Relaxed crystal structures

Na3RhF6 (P21/c), relaxed in PBEsol:
{"group": "P2_1/n", "cell": {"a": 5.517, "b": 5.781, "c": 7.972, "beta": 90.53}, "sites": [["Rh", "2a", 0, 0, 0], ["Na", "2d", 0, 0, 0.5], ["Na", "4e", 0.5196, 0.9382, 0.2426], ["F", "4e", 0.1248, 0.0629, 0.2294], ["F", "4e", 0.7079, 0.1812, 0.0551], ["F", "4e", 0.1723, 0.2813, 0.9234]]}

Na2ZnF4 (Fd-3m), relaxed in r2SCAN:
{"group": "Fd-3m", "origin": 2, "cell": {"a": 8.987}, "sites": [["Zn", "8a", 0.125, 0.125, 0.125], ["Na", "16d", 0.5, 0.5, 0.5], ["F", "32e", 0.2482, 0.2482, 0.2482]]}

Na3RhF6 (Fddd), relaxed in r2SCAN:
{"group": "Fddd", "origin": 1, "cell": {"a": 6.109, "b": 9.017, "c": 19.369}, "sites": [["Rh", "8a", 0, 0, 0], ["Na", "8b", 0, 0, 0.5], ["Na", "16g", 0, 0, 0.3371], ["F", "16f", 0, 0.2216, 0], ["F", "32h", 0.233, -0.0066, 0.073]]}

Na3RhF6 (C2/m), relaxed in r2SCAN:
{"group": "C2/m", "cell": {"a": 5.416, "b": 10.046, "c": 5.504, "beta": 106.85}, "sites": [["Rh", "2a", 0, 0, 0], ["Na", "4g", 0, 0.3227, 0], ["Na", "2d", 0.5, 0, 0.5], ["F", "4i", 0.2551, 0, 0.8004], ["F", "8j", 0.2164, 0.1407, 0.2142]]}

NaAgF2 (Fd-3m), relaxed in r2SCAN:
{"group": "Fd-3m", "origin": 2, "cell": {"a": 9.518}, "sites": [["Ag", "16c", 0, 0, 0], ["Na", "16d", 0.5, 0.5, 0.5], ["F", "32e", 0.2594, 0.2594, 0.2594]]}

Na2ZnF4 (P2/c), relaxed in r2SCAN:
{"group": "P2/c", "cell": {"a": 5.582, "b": 6.567, "c": 5.426, "beta": 107.54}, "sites": [["Zn", "2e", 0, 0.1266, 0.25], ["Na", "2e", 0, 0.609, 0.25], ["Na", "2f", 0.5, 0.85, 0.25], ["F", "4g", 0.7865, 0.907, 0.0164], ["F", "4g", 0.2071, 0.3359, 0.4713]]}

Na2PdF4 (P21/c), relaxed in r2SCAN:
{"group": "P2_1/c", "cell": {"a": 3.359, "b": 9.153, "c": 6.736, "beta": 112.8}, "sites": [["Pd", "2a", 0, 0, 0], ["Na", "4e", 0.341, 0.3425, 0.0846], ["F", "4e", 0.079, -0.0016, 0.3058], ["F", "4e", -0.253, 0.1997, 0.9525]]}

Na5Ag3F8 (R-3m), relaxed in r2SCAN:
{"group": "R-3m", "cell": {"a": 6.593, "c": 16.835}, "sites": [["Na", "3a", 0, 0, 0], ["Na", "3b", 0, 0, 0.5], ["Na", "9e", 0.5, 0, 0], ["Ag", "9d", 0.5, 0, 0.5], ["F", "6c", 0, 0, 0.2615], ["F", "18h", 0.1717, 0.8283, 0.0776]]}

Na3TlF6 (C2/m), relaxed in r2SCAN:
{"group": "C2/m", "cell": {"a": 5.767, "b": 10.317, "c": 5.435, "beta": 106.39}, "sites": [["Tl", "2a", 0, 0, 0], ["Na", "4g", 0, 0.3233, 0], ["Na", "2d", 0.5, 0, 0.5], ["F", "4i", 0.277, 0, 0.791], ["F", "8j", 0.2309, 0.1494, 0.2206]]}
